Relaxed structures from a DFT study of these cases:
- Fe on Ga's site with added H near the interface of amorphous Al2O3 on amorphous InGaZnO4
- Fe on Ga's site near the interface of amorphous Al2O3 on amorphous InGaZnO4

They can include metastable forms and reference structures, such as a clean host or a free molecule. Learned potentials proposed many of the starting structures, and made any amorphous part.

A periodic cell (Al52FeGa19HIn20O158Zn20, charge +3, net moment 3 μB), relaxed in r2SCAN:
271
Lattice="11 0 0 0 11 0 0 0 25.6374" pbc="T T T"
Ga 8.275 3.733 0.105
O 7.583 9.472 0.214
O 0.283 9.907 0.234
In 2.612 3.984 0.487
Zn 6.839 0.154 0.745
Zn 3.51 0.566 0.688
O 5.733 7.198 0.672
In 9.419 9.096 1.047
Ga 5.707 5.312 1.089
In 3.614 7.545 1.083
O 1.426 7.731 1.141
O 5.818 3.228 1.169
O 8.998 5.218 1.173
In 0.015 6.156 1.215
O 3.857 5.409 1.338
Zn 0.104 2.894 1.61
O 9.141 3.018 1.629
O 3.343 9.843 1.618
O 0.274 0.978 1.697
O 3.012 2.224 1.657
Zn 1.467 9.646 1.832
O 0.944 4.489 2.224
O 5.785 0.304 2.404
O 9.642 7.522 2.531
O 8.761 10.606 2.466
Ga 5.824 2.146 2.588
O 6.406 5.567 2.879
Zn 8.433 5.856 3.038
Ga 10.339 0.29 3.105
O 4.301 7.726 3.106
Ga 2.853 2.062 3.466
O 0.391 9.737 3.49
In 4.262 9.91 3.516
Zn 8.895 2.912 3.579
O 1.043 6.735 3.716
O 7.221 2.091 3.782
O 4.614 2.713 3.903
Zn 4.983 4.731 3.98
Ga 1.347 4.897 4.008
Ga 10.722 7.993 3.981
In 7.355 10.935 4.146
O 2.908 0.402 4.197
O 9.372 4.593 4.302
Zn 2.86 7.157 4.265
In 6.018 7.35 4.317
O 1.655 3.04 4.417
O 10.12 1.494 4.482
O 6.004 9.412 4.522
O 3.213 5.231 4.612
O 7.921 6.918 5.01
Zn 1.588 10.222 5.025
O 2.942 8.863 5.145
Ga 5.683 2.466 5.533
O 8.752 10.103 5.496
O 6.166 4.261 5.553
Zn 0.133 2.991 5.687
O 10.638 8.165 5.782
O 6.544 0.933 5.935
O 0.85 4.948 5.935
In 8.274 5.012 5.995
O 5.062 6.855 6.166
In 2.784 4.12 6.435
In 9.757 0.589 6.491
O 4.121 2.407 6.638
In 8.642 8.276 6.599
Zn 0.26 6.57 6.745
O 0.832 10.803 6.728
In 3.854 8.318 6.946
O 9.702 2.675 7.025
Zn 2.704 0.971 7.106
O 1.495 2.585 7.224
O 4.122 10.435 7.343
Zn 5.666 5.433 7.381
O 9.38 6.34 7.403
O 1.722 7.706 7.61
In 6.327 10.839 7.657
O 7.406 4.46 7.827
O 7.018 8.843 7.835
Ga 0.797 9.319 7.852
O 8.392 0.455 8.129
O 3.992 4.568 8.146
In 8.058 2.581 8.529
Ga 4.399 2.707 8.574
O 10.094 9.109 8.582
O 6.049 1.872 8.666
In 0.203 3.075 8.8
Zn 8.544 5.534 9.035
O 4.141 8.317 9.07
O 3.284 1.206 9.17
Ga 3.842 10.231 9.229
O 5.887 6.123 9.319
O 1.925 9.766 9.35
O 10.885 1.143 9.507
Zn 2.2 7.638 9.588
O 9.423 3.834 9.668
In 6.263 8.144 9.671
O 5.638 10.372 9.886
In 9.306 10.941 9.963
Zn 1.547 0.499 10.083
O 1.679 3.861 10.065
Ga 4.476 5.28 10.104
Ga 9.983 7.969 10.077
O 8.331 7.116 10.202
O 0.422 6.917 10.315
O 4.502 3.424 10.417
Zn 6.09 1.264 10.567
O 8.033 1.518 10.587
O 3.034 6.333 10.767
Ga 2.878 2.854 11.107
O 9.79 9.41 11.283
In 1.088 5.316 11.526
O 2.124 1.309 11.693
In 9.144 2.831 11.755
O 3.434 9.195 11.854
O 5.131 5.935 12.036
Zn 7.982 6.352 11.986
Fe 4.209 7.437 11.989
O 5.897 8.365 11.967
O 5.169 1.188 12.229
O 10.87 3.744 12.275
Zn 5.078 10.272 12.336
O 8.051 4.558 12.364
O 2.86 3.939 12.674
O 10.11 1.068 12.781
Ga 0.914 1.214 13.067
Ga 9.856 9.02 13.094
O 8.369 7.813 13.212
Ga 2.282 9.117 13.328
H 2.357 3.433 13.372
O 0.575 8.261 13.374
Zn 4.345 4.891 13.511
O 3.275 7.263 13.499
O 0.733 5.598 13.609
Ga 5.917 2.024 13.653
O 7.78 2.2 13.701
Ga 6.713 8.393 13.788
O 1.548 10.734 13.929
O 5.864 3.827 13.991
Al 7.72 4.085 14.042
O 6.275 10.161 14.025
Al 0.048 4.034 14.077
O 1.157 2.612 14.216
Al 0.678 6.979 14.628
O 9.533 9.941 14.616
In 9.258 1.052 14.779
O 9.418 3.851 14.809
O 7.46 5.617 15.004
O 3.162 9.213 15.042
O 5.741 7.614 15.226
O 5.319 1.443 15.342
O 4.151 5.703 15.364
Al 3.689 7.512 15.373
O 10.228 7.214 15.576
Al 6.173 10.915 15.635
O 2.004 6.796 15.728
Al 2.01 10.42 15.681
O 3.095 3.426 15.801
Al 5.853 5.715 15.862
Al 1.419 2.529 16.042
O 0.674 4.279 16.013
Al 8.662 6.48 16.039
Al 2.456 5.066 16.092
Al 9.873 8.959 16.081
O 7.806 0.298 16.202
O 2.268 1.015 16.276
O 10.559 1.899 16.314
O 8.215 8.24 16.336
Al 4.617 2.765 16.392
O 0.523 9.632 16.357
Al 9.814 3.562 16.643
O 5.779 4.101 16.76
O 5.543 9.749 16.784
Al 6.558 8.243 16.948
O 8.094 2.778 17.212
O 8.924 5.127 17.174
O 3.974 7.67 17.299
O 6.662 6.418 17.372
Al 7.304 4.285 17.632
O 2.756 10.161 17.637
Al 7.904 1.128 17.765
O 4.307 1.942 17.905
O 2.527 5.216 17.853
Al 4.22 9.316 17.865
O 1.537 2.584 18.034
Al 2.65 1.062 18.125
Al 1.008 9.577 18.078
Al 2.759 6.874 18.356
O 10.321 3.491 18.472
O 10.199 9.084 18.513
O 1.399 7.945 18.564
O 6.494 0.533 18.655
O 9.357 0.794 18.714
Al 10.912 1.792 18.695
Al 1.175 4.302 18.654
O 6.787 8.526 18.72
O 0.908 0.208 18.822
O 0.126 5.729 18.88
Al 7.231 6.798 19.145
Al 9.469 5.032 19.229
O 7.484 4.735 19.329
O 8.966 6.825 19.326
Al 10.716 7.425 19.263
Al 5.118 1.513 19.454
O 4.58 9.356 19.641
Al 9.494 10.282 19.634
Al 6.407 9.982 19.809
O 3.38 0.867 19.865
O 3.494 6.737 19.956
O 1.907 4.239 20.343
O 5.97 2.833 20.417
O 5.984 6.41 20.355
O 0.471 1.913 20.461
O 8.02 10.193 20.522
Al 0.99 0.189 20.723
Al 6.165 4.647 20.778
Al 4.869 7.77 20.756
O 2.082 9.757 20.842
O 5.614 0.376 20.916
O 9.789 4.671 20.952
O 0.141 7.471 20.981
Al 3.767 10.459 20.962
Al 2.974 5.473 21.07
O 10.467 10.346 21.059
Al 1.317 3.008 21.488
O 6.219 8.804 21.475
O 4.403 4.577 21.653
Al 6.579 1.732 21.752
Al 0.082 5.782 21.813
Al 1.682 8.162 21.765
O 3.637 8.274 22.003
Al 7.633 9.595 22.136
O 1.859 6.291 22.159
O 8.243 2.305 22.253
O 7.196 4.834 22.294
Al 8.877 4.149 22.398
O 1.004 0.446 22.541
O 2.709 2.435 22.489
O 0.492 4.004 22.646
O 3.884 10.935 22.77
Al 4.151 3.354 22.91
Al 10.629 10.203 22.851
O 9.088 9.055 22.982
O 7.106 0.105 23.103
O 5.607 2.347 23.132
O 9.835 5.983 23.066
Al 2.471 0.846 23.314
O 0.779 8.829 23.277
O 5.059 6.48 23.603
Al 4.163 7.94 23.633
Al 6.598 5.767 23.685
Al 5.371 10.855 23.742
Al 8.463 1.358 23.769
Al 9.316 7.458 23.772
O 9.95 0.451 24.154
O 9.31 3.683 24.171
O 7.617 7.147 24.209
O 5.393 9.147 24.242
Al 0.088 3.956 24.325
O 4.068 3.469 24.678
O 2.858 8.072 24.778
O 2.126 0.546 24.974
Al 5.694 2.627 25.039
Al 1.067 8.389 25.015
O 6.683 4.625 25.091
O 7.522 1.952 25.193
Al 6.573 8.209 25.182
O 5.201 0.802 25.258
O 0.519 2.561 25.31
O 1.006 5.136 25.254
O 10.275 7.637 25.271
Al 0.391 0.738 25.455

A periodic cell (Al52FeGa19HIn20O158Zn20, charge +2, net moment 2 μB), relaxed in r2SCAN:
271
Lattice="11 0 0 0 11 0 0 0 25.6374" pbc="T T T"
O 7.584 9.495 0.233
Ga 8.312 3.766 0.321
O 0.288 9.93 0.252
In 2.59 3.961 0.509
Zn 6.969 0.272 0.692
Zn 3.565 0.551 0.688
O 5.709 7.199 0.668
Ga 5.707 5.314 1.081
O 8.98 5.339 1.114
In 3.583 7.52 1.096
In 9.419 9.099 1.058
O 5.866 3.245 1.182
In 10.958 6.155 1.181
O 1.399 7.732 1.157
O 3.853 5.39 1.356
O 9.096 2.67 1.617
Zn -0.001 2.908 1.646
O 3.348 9.835 1.621
O 3.102 2.212 1.66
O 0.43 0.984 1.757
Zn 1.47 9.658 1.852
O 0.938 4.484 2.206
O 5.84 0.306 2.371
O 8.794 10.626 2.461
Ga 5.789 2.139 2.579
O 9.644 7.563 2.555
O 6.395 5.574 2.88
Zn 8.45 5.834 2.962
Ga 10.366 0.326 3.086
O 4.284 7.715 3.111
Ga 2.837 2.035 3.449
Zn 8.847 2.9 3.504
O 0.398 9.75 3.512
In 4.273 9.898 3.509
O 7.146 2.134 3.847
O 1.038 6.727 3.751
O 4.586 2.711 3.903
Zn 4.955 4.721 3.941
Ga 1.332 4.885 3.994
Ga 10.734 8.007 3.989
In 7.366 10.939 4.113
O 2.931 0.391 4.219
O 9.358 4.562 4.279
Zn 2.857 7.143 4.284
In 6.02 7.337 4.299
O 1.647 3.021 4.402
O 10.105 1.486 4.496
O 6.024 9.402 4.484
O 3.195 5.211 4.607
O 7.917 6.903 5.005
Zn 1.596 10.217 5.035
O 2.937 8.85 5.161
Ga 5.724 2.453 5.481
O 6.135 4.275 5.544
O 8.757 10.076 5.462
Zn 0.109 2.964 5.656
O 10.657 8.151 5.804
O 6.565 0.912 5.937
O 0.837 4.905 5.937
In 8.262 5 5.962
O 5.038 6.852 6.142
In 2.784 4.058 6.401
In 9.759 0.551 6.47
O 4.156 2.366 6.628
In 8.645 8.252 6.558
Zn 0.256 6.532 6.74
O 0.825 10.765 6.746
In 3.822 8.275 6.963
Zn 2.733 0.934 7.089
O 9.732 2.624 7.052
O 1.51 2.529 7.207
Zn 5.636 5.37 7.302
O 9.368 6.321 7.401
O 4.116 10.386 7.356
O 1.722 7.662 7.644
In 6.325 10.825 7.639
O 7.001 8.826 7.741
O 7.414 4.401 7.792
Ga 0.782 9.274 7.855
O 8.405 0.416 8.125
O 3.976 4.53 8.125
In 8.065 2.541 8.517
Ga 4.417 2.682 8.558
O 10.081 9.072 8.601
O 6.057 1.829 8.684
In 0.209 3.038 8.774
Zn 8.511 5.503 9.014
O 4.128 8.281 9.122
O 3.309 1.169 9.183
O 5.881 6.106 9.191
Ga 3.848 10.204 9.242
O 1.919 9.741 9.353
In 6.273 8.117 9.549
O 10.895 1.142 9.577
Zn 2.185 7.628 9.644
O 9.426 3.818 9.658
O 5.677 10.311 9.848
O 1.682 3.842 10.047
In 9.319 10.914 9.957
Zn 1.572 0.482 10.087
Ga 4.527 5.271 10.097
Ga 9.919 7.912 10.079
O 8.239 7.095 10.188
O 0.396 6.901 10.324
O 4.518 3.409 10.396
Zn 6.105 1.187 10.577
O 8.04 1.491 10.59
O 3.062 6.313 10.833
Ga 2.896 2.856 11.096
O 9.741 9.365 11.274
In 1.071 5.285 11.498
O 2.142 1.314 11.703
In 9.14 2.849 11.723
O 5.336 5.96 11.846
Zn 7.505 6.307 11.924
Fe 4.218 7.448 11.931
O 3.35 9.223 11.866
O 5.753 8.414 12.134
O 5.175 1.177 12.245
O 10.899 3.695 12.27
O 8.075 4.569 12.357
Zn 4.97 10.288 12.465
O 2.915 3.969 12.653
O 10.094 1.091 12.779
Ga 0.893 1.279 13.046
Ga 9.763 8.932 13.064
O 8.267 7.76 13.171
O 0.552 8.264 13.345
Ga 2.175 9.226 13.271
H 2.438 3.478 13.374
Zn 4.428 4.99 13.395
O 3.471 7.144 13.399
O 0.72 5.601 13.569
Ga 5.916 2.042 13.663
O 7.774 2.208 13.734
Ga 6.693 8.43 13.846
O 5.865 3.853 13.96
Al 7.734 4.096 14.027
O 1.489 10.794 13.957
Al 0.055 4.039 14.067
O 6.272 10.2 14.086
O 1.185 2.641 14.217
Al 0.663 6.976 14.586
O 9.496 9.913 14.563
In 9.258 1.041 14.765
O 9.426 3.884 14.803
O 7.443 5.616 15.01
O 3.101 9.177 14.953
O 5.726 7.632 15.27
O 5.332 1.469 15.365
O 4.165 5.704 15.358
Al 3.722 7.521 15.373
O 10.218 7.216 15.536
O 2.031 6.796 15.625
Al 1.998 10.418 15.691
Al 6.188 10.948 15.689
O 3.1 3.429 15.82
Al 5.851 5.706 15.882
Al 1.424 2.539 16.039
O 0.681 4.3 16.001
Al 8.66 6.474 16.023
Al 9.855 8.96 16.027
Al 2.47 5.074 16.069
O 7.84 0.291 16.226
O 2.269 1.02 16.279
O 10.561 1.913 16.288
O 8.212 8.235 16.332
Al 4.616 2.775 16.414
O 0.486 9.64 16.358
Al 9.818 3.572 16.633
O 5.783 4.1 16.776
O 5.53 9.757 16.8
Al 6.556 8.245 16.964
O 8.105 2.787 17.208
O 8.927 5.138 17.171
O 3.946 7.682 17.289
O 6.656 6.417 17.386
Al 7.313 4.289 17.642
O 2.737 10.146 17.596
Al 7.926 1.142 17.781
O 2.512 5.245 17.831
O 4.309 1.947 17.923
Al 4.205 9.32 17.876
O 1.537 2.6 18.03
Al 2.645 1.074 18.13
Al 0.98 9.586 18.084
Al 2.75 6.887 18.37
O 10.328 3.507 18.467
O 6.504 0.543 18.642
O 1.389 7.955 18.562
O 10.205 9.105 18.573
O 9.374 0.818 18.734
Al 10.923 1.812 18.714
Al 1.173 4.322 18.651
O 6.788 8.527 18.725
O 0.921 0.224 18.819
O 0.125 5.751 18.878
Al 9.472 5.047 19.23
Al 7.226 6.798 19.16
O 7.5 4.732 19.337
O 8.961 6.835 19.333
Al 10.709 7.442 19.29
Al 5.133 1.521 19.475
O 4.565 9.345 19.638
Al 9.494 10.311 19.671
Al 6.401 9.981 19.815
O 3.353 0.877 19.864
O 3.485 6.742 19.961
O 1.901 4.254 20.344
O 5.972 6.393 20.351
O 0.484 1.93 20.463
O 6.005 2.807 20.456
O 8.01 10.219 20.53
Al 1.012 0.203 20.732
Al 6.17 4.627 20.803
Al 4.87 7.765 20.771
O 2.091 9.759 20.848
O 5.575 0.359 20.878
O 9.804 4.704 20.951
O 0.132 7.479 21.01
Al 3.78 10.48 20.964
Al 2.972 5.482 21.081
O 10.474 10.386 21.086
Al 1.328 3.018 21.5
O 6.23 8.791 21.452
O 4.4 4.58 21.644
Al 6.614 1.666 21.834
Al 0.079 5.792 21.837
Al 1.683 8.183 21.791
O 3.637 8.259 22.022
O 1.85 6.292 22.174
Al 7.61 9.633 22.155
O 8.283 2.352 22.26
O 7.207 4.869 22.307
Al 8.888 4.206 22.402
O 1.029 0.482 22.538
O 2.72 2.468 22.507
O 0.472 3.999 22.656
O 3.888 10.946 22.77
Al 4.165 3.386 22.935
Al 10.629 10.258 22.883
O 6.991 0.114 23.016
O 9.082 9.093 22.998
O 5.63 2.414 23.139
O 9.797 5.953 23.096
Al 2.493 0.869 23.324
O 0.786 8.872 23.286
O 5.042 6.447 23.603
Al 6.599 5.773 23.718
Al 4.158 7.915 23.655
Al 9.293 7.476 23.775
Al 5.363 10.839 23.765
Al 8.729 1.742 23.884
O 10.023 0.549 24.193
O 9.335 3.558 24.215
O 7.594 7.182 24.205
Al 0.12 3.954 24.349
O 5.373 9.132 24.262
O 4.077 3.493 24.701
O 2.841 8.054 24.786
O 2.164 0.547 24.981
Al 5.733 2.659 25.031
Al 1.057 8.407 25.028
O 6.713 4.622 25.106
O 5.215 0.826 25.249
O 7.522 1.968 25.191
O 1.012 5.168 25.237
O 10.282 7.675 25.242
Al 6.571 8.234 25.216
O 0.606 2.594 25.36
Al 0.459 0.76 25.516

A periodic cell (Al52FeGa19HIn20O158Zn20, charge +1, net moment 1 μB), relaxed in r2SCAN:
271
Lattice="11 0 0 0 11 0 0 0 25.6374" pbc="T T T"
O 7.584 9.489 0.231
Ga 8.307 3.761 0.322
O 0.29 9.926 0.253
In 2.584 3.957 0.5
Zn 6.957 0.262 0.685
Zn 3.563 0.546 0.688
O 5.714 7.195 0.673
Ga 5.703 5.309 1.085
O 8.973 5.338 1.109
In 3.583 7.516 1.094
O 1.396 7.726 1.149
In 9.42 9.095 1.063
O 5.864 3.236 1.184
In 10.953 6.152 1.179
O 3.849 5.388 1.336
O 3.093 2.212 1.648
O 9.089 2.671 1.62
Zn 10.994 2.903 1.648
O 3.353 9.819 1.603
O 0.421 0.981 1.755
Zn 1.475 9.648 1.856
O 0.931 4.482 2.201
O 5.838 0.298 2.36
O 8.804 10.61 2.474
Ga 5.804 2.128 2.585
O 9.648 7.553 2.556
O 6.393 5.563 2.882
Zn 8.446 5.824 2.963
Ga 10.376 0.313 3.098
O 4.282 7.704 3.112
Ga 2.839 2.03 3.44
Zn 8.851 2.887 3.516
O 0.409 9.739 3.516
In 4.28 9.885 3.496
O 1.053 6.73 3.745
O 7.157 2.106 3.852
O 4.591 2.693 3.899
Zn 4.971 4.703 3.966
Ga 1.339 4.885 3.987
Ga 10.736 7.998 3.994
In 7.376 10.925 4.131
O 2.916 0.367 4.162
O 9.342 4.56 4.277
Zn 2.869 7.14 4.314
In 6.016 7.326 4.312
O 1.645 3.014 4.389
O 10.108 1.476 4.5
O 6.032 9.389 4.464
O 3.201 5.201 4.592
O 7.911 6.903 5.027
Zn 1.615 10.209 5.047
O 2.966 8.851 5.177
Ga 5.704 2.427 5.503
O 8.76 10.069 5.486
O 6.139 4.244 5.554
Zn 0.11 2.959 5.66
O 10.651 8.138 5.803
O 6.535 0.875 5.939
O 0.836 4.902 5.917
In 8.258 4.996 5.973
O 5.032 6.847 6.152
In 2.781 4.044 6.389
In 9.763 0.546 6.494
O 4.13 2.33 6.618
In 8.645 8.249 6.6
Zn 0.263 6.526 6.742
O 0.825 10.755 6.745
O 9.716 2.627 7.041
In 3.845 8.286 6.998
Zn 2.712 0.929 7.154
O 1.488 2.525 7.2
Zn 5.63 5.386 7.348
O 9.382 6.308 7.403
O 4.09 10.39 7.402
O 1.731 7.661 7.636
In 6.308 10.826 7.675
O 7.411 4.424 7.806
O 6.995 8.82 7.792
Ga 0.784 9.269 7.87
O 8.396 0.418 8.136
O 3.968 4.523 8.071
In 8.067 2.553 8.516
Ga 4.411 2.716 8.549
O 10.076 9.054 8.592
O 6.057 1.869 8.661
In 0.217 3.032 8.791
Zn 8.523 5.509 9.028
O 3.298 1.206 9.215
O 5.878 6.122 9.229
O 4.14 8.293 9.161
Ga 3.834 10.205 9.305
O 1.906 9.738 9.357
O 10.894 1.111 9.537
Zn 2.196 7.581 9.625
In 6.291 8.142 9.645
O 9.431 3.813 9.651
O 5.674 10.377 9.836
In 9.303 10.919 9.975
Zn 1.552 0.456 10.129
O 1.685 3.822 10.054
Ga 9.935 7.907 10.092
Ga 4.592 5.301 10.231
O 8.264 7.083 10.203
O 0.407 6.891 10.325
O 4.535 3.43 10.388
Zn 6.094 1.253 10.566
O 8.04 1.51 10.592
O 3.057 6.286 10.819
Ga 2.915 2.835 11.079
O 9.749 9.367 11.276
In 1.139 5.296 11.521
O 2.13 1.318 11.71
In 9.152 2.865 11.725
Fe 4.234 7.577 11.829
O 3.391 9.349 11.806
O 5.343 5.992 11.923
Zn 7.483 6.305 11.938
O 5.883 8.484 11.986
O 5.171 1.235 12.233
O 10.889 3.751 12.265
O 8.06 4.561 12.353
Zn 5.013 10.331 12.416
O 2.944 3.946 12.646
O 10.104 1.109 12.778
Ga 0.913 1.219 13.073
Ga 9.798 8.909 13.068
O 8.294 7.743 13.188
O 0.568 8.243 13.347
Ga 2.3 9.104 13.3
H 2.47 3.463 13.367
Zn 4.401 5.07 13.397
O 3.371 7.324 13.435
O 0.81 5.567 13.616
Ga 5.894 2.086 13.663
O 7.759 2.215 13.739
Ga 6.686 8.432 13.769
O 1.51 10.718 13.928
O 5.852 3.888 13.98
Al 7.73 4.097 14.026
Al 0.062 4.029 14.058
O 6.261 10.198 14.056
O 1.165 2.614 14.223
Al 0.694 6.968 14.593
O 9.502 9.918 14.551
In 9.249 1.047 14.756
O 9.432 3.879 14.797
O 7.456 5.605 15.019
O 3.145 9.232 15.05
O 5.75 7.628 15.231
O 4.148 5.712 15.339
Al 3.701 7.527 15.309
O 5.317 1.474 15.355
O 10.224 7.211 15.517
O 2.013 6.814 15.703
Al 1.976 10.42 15.671
Al 6.173 10.946 15.657
O 3.086 3.429 15.822
Al 5.843 5.707 15.851
Al 1.415 2.536 16.043
O 0.671 4.285 16.028
Al 8.669 6.478 16.015
Al 9.86 8.954 16.002
Al 2.462 5.081 16.071
O 7.822 0.303 16.208
O 2.25 1.012 16.281
O 10.548 1.905 16.303
Al 4.606 2.779 16.409
O 8.231 8.233 16.35
O 0.477 9.645 16.37
Al 9.821 3.576 16.628
O 5.766 4.108 16.774
O 5.542 9.762 16.79
Al 6.553 8.241 16.936
O 8.095 2.8 17.203
O 8.936 5.145 17.173
O 3.973 7.674 17.285
O 6.658 6.411 17.372
Al 7.305 4.311 17.623
O 2.734 10.162 17.647
Al 7.915 1.149 17.764
O 2.52 5.231 17.839
Al 4.204 9.318 17.849
O 4.301 1.944 17.919
O 1.532 2.591 18.038
Al 2.638 1.064 18.13
Al 0.982 9.585 18.092
Al 2.756 6.889 18.34
O 10.321 3.506 18.471
O 6.501 0.55 18.64
Al 1.17 4.319 18.642
O 1.391 7.95 18.565
O 10.213 9.103 18.599
O 9.357 0.82 18.73
Al 10.912 1.81 18.707
O 6.781 8.526 18.71
O 0.9 0.222 18.831
O 0.124 5.748 18.886
Al 7.222 6.802 19.144
Al 9.467 5.047 19.22
O 7.492 4.732 19.328
O 8.957 6.834 19.336
Al 10.709 7.442 19.29
Al 5.128 1.525 19.468
O 4.564 9.351 19.627
Al 9.492 10.316 19.669
Al 6.397 9.982 19.796
O 3.345 0.891 19.874
O 3.481 6.744 19.947
O 1.897 4.25 20.342
O 5.971 6.396 20.343
O 0.47 1.931 20.467
O 6 2.81 20.454
O 8.003 10.213 20.522
Al 1.001 0.205 20.732
Al 4.862 7.769 20.749
Al 6.17 4.631 20.789
O 5.572 0.362 20.874
O 9.795 4.703 20.948
O 2.085 9.762 20.853
O 0.125 7.479 21.014
Al 3.776 10.484 20.951
Al 2.969 5.484 21.064
O 10.46 10.396 21.095
Al 1.324 3.017 21.494
O 6.221 8.789 21.45
O 4.397 4.584 21.638
Al 6.608 1.666 21.826
Al 0.074 5.789 21.828
Al 1.68 8.18 21.786
O 3.633 8.248 22.016
Al 7.604 9.629 22.144
O 1.847 6.287 22.165
O 8.278 2.348 22.257
O 7.203 4.867 22.303
Al 8.883 4.202 22.396
O 1.024 0.481 22.543
O 2.717 2.467 22.506
O 0.465 3.994 22.653
O 3.884 10.941 22.765
Al 4.163 3.388 22.927
Al 10.624 10.256 22.884
O 6.989 0.11 23.012
O 9.074 9.089 22.996
O 5.627 2.414 23.135
O 9.796 5.949 23.096
Al 2.491 0.867 23.32
O 0.781 8.869 23.285
O 5.038 6.439 23.616
Al 4.156 7.908 23.647
Al 6.595 5.765 23.717
Al 9.29 7.473 23.772
Al 5.36 10.832 23.757
Al 8.721 1.736 23.88
O 10.016 0.544 24.196
O 9.327 3.553 24.212
O 7.592 7.173 24.204
Al 0.112 3.95 24.345
O 5.371 9.126 24.259
O 4.074 3.49 24.695
O 2.839 8.049 24.78
O 2.162 0.547 24.979
Al 5.728 2.656 25.029
Al 1.056 8.404 25.025
O 6.707 4.614 25.105
O 5.209 0.821 25.24
O 7.517 1.962 25.189
O 1.004 5.164 25.232
O 10.277 7.675 25.241
Al 6.569 8.227 25.215
O 0.598 2.591 25.359
Al 0.457 0.757 25.516
